Relaxed surfaces of PdSb2 (Pa-3)

Miller indices refer to the conventional cell with roughly a = 6.5 Å. A slab's termination, or an adsorbate's site, needn't be the most stable one. Unless it was free, the lattice is the bulk crystal's, which may come from another functional.

A (100) slab with O added as an adsorbate (1 O, 8 Pd and 16 Sb atoms), relaxed in RPBE with the first 16 atoms held:
25
Lattice="6.6242 0 0 0 6.6242 0 0 0 25.8888" pbc="T T F"
Sb 2.32 2.059 6.148
Sb 0.992 5.371 6.148
Pd 0.015 3.073 7.057
Pd 3.297 6.385 7.057
Sb 5.798 0.593 7.494
Sb 4.138 3.905 7.494
Sb 2.399 1.187 9.232
Sb 0.913 4.499 9.232
Pd 6.586 0.258 10.083
Pd 3.35 3.57 10.083
Sb 5.825 2.762 10.82
Sb 4.111 6.074 10.82
Sb 2.513 2.762 12.569
Sb 0.799 6.074 12.569
Pd 3.274 0.258 13.306
Pd 0.038 3.57 13.306
Sb 5.686 1.19 14.156
Sb 4.232 4.521 14.169
Sb 2.351 0.868 15.827
Sb 0.843 4.018 15.865
Pd 6.569 6.496 16.341
Pd 3.378 3.269 16.379
Sb 5.681 2.156 17.27
O 3.113 0.005 17.478
Sb 4.588 5.289 17.627

A (100) slab with O added as an adsorbate (1 O, 8 Pd and 16 Sb atoms), relaxed in RPBE with the first 16 atoms held:
25
Lattice="6.6242 0 0 0 6.6242 0 0 0 25.8888" pbc="T T F"
Sb 2.32 2.059 6.148
Sb 0.992 5.371 6.148
Pd 0.015 3.073 7.057
Pd 3.297 6.385 7.057
Sb 5.798 0.593 7.494
Sb 4.138 3.905 7.494
Sb 2.399 1.187 9.232
Sb 0.913 4.499 9.232
Pd 6.586 0.258 10.083
Pd 3.35 3.57 10.083
Sb 5.825 2.762 10.82
Sb 4.111 6.074 10.82
Sb 2.513 2.762 12.569
Sb 0.799 6.074 12.569
Pd 3.274 0.258 13.306
Pd 0.038 3.57 13.306
Sb 5.732 1.185 14.221
Sb 4.184 4.475 14.209
Sb 2.366 0.713 15.842
Sb 0.719 4.116 15.857
Pd 3.199 3.218 16.374
Pd 6.545 0.008 16.519
Sb 5.543 2.368 17.298
Sb 3.389 5.421 17.845
O 5.275 5.82 18.013

A (100) slab (8 Pd and 16 Sb atoms), relaxed in RPBE with the first 16 atoms held:
24
Lattice="6.6242 0 0 0 6.6242 0 0 0 25.8888" pbc="T T F"
Sb 2.32 2.059 6.148
Sb 0.992 5.371 6.148
Pd 0.015 3.073 7.057
Pd 3.297 6.385 7.057
Sb 5.798 0.593 7.494
Sb 4.138 3.905 7.494
Sb 2.399 1.187 9.232
Sb 0.913 4.499 9.232
Pd 6.586 0.258 10.083
Pd 3.35 3.57 10.083
Sb 5.825 2.762 10.82
Sb 4.111 6.074 10.82
Sb 2.513 2.762 12.569
Sb 0.799 6.074 12.569
Pd 3.274 0.258 13.306
Pd 0.038 3.57 13.306
Sb 5.711 1.186 14.165
Sb 4.226 4.498 14.164
Sb 2.488 0.604 15.895
Sb 0.827 3.917 15.894
Pd 3.322 3.08 16.354
Pd 6.618 6.392 16.354
Sb 5.631 2.07 17.23
Sb 4.31 5.383 17.231

A (100) slab with O2H added as an adsorbate (1 H, 2 O, 8 Pd and 16 Sb atoms), relaxed in RPBE with the first 16 atoms held:
27
Lattice="6.6242 0 0 0 6.6242 0 0 0 25.8888" pbc="T T F"
Sb 2.32 2.059 6.148
Sb 0.992 5.371 6.148
Pd 0.015 3.073 7.057
Pd 3.297 6.385 7.057
Sb 5.798 0.593 7.494
Sb 4.138 3.905 7.494
Sb 2.399 1.187 9.232
Sb 0.913 4.499 9.232
Pd 6.586 0.258 10.083
Pd 3.35 3.57 10.083
Sb 5.825 2.762 10.82
Sb 4.111 6.074 10.82
Sb 2.513 2.762 12.569
Sb 0.799 6.074 12.569
Pd 3.274 0.258 13.306
Pd 0.038 3.57 13.306
Sb 4.215 4.466 14.09
Sb 5.725 1.183 14.175
Sb 2.455 0.841 15.878
Sb 0.811 4.133 15.893
Pd 3.312 3.289 16.434
Pd 6.611 6.61 16.482
Sb 4.259 5.616 17.245
Sb 5.639 2.312 17.303
O 3.888 5.63 19.296
O 4.162 0.339 19.873
H 3.255 0.602 20.126
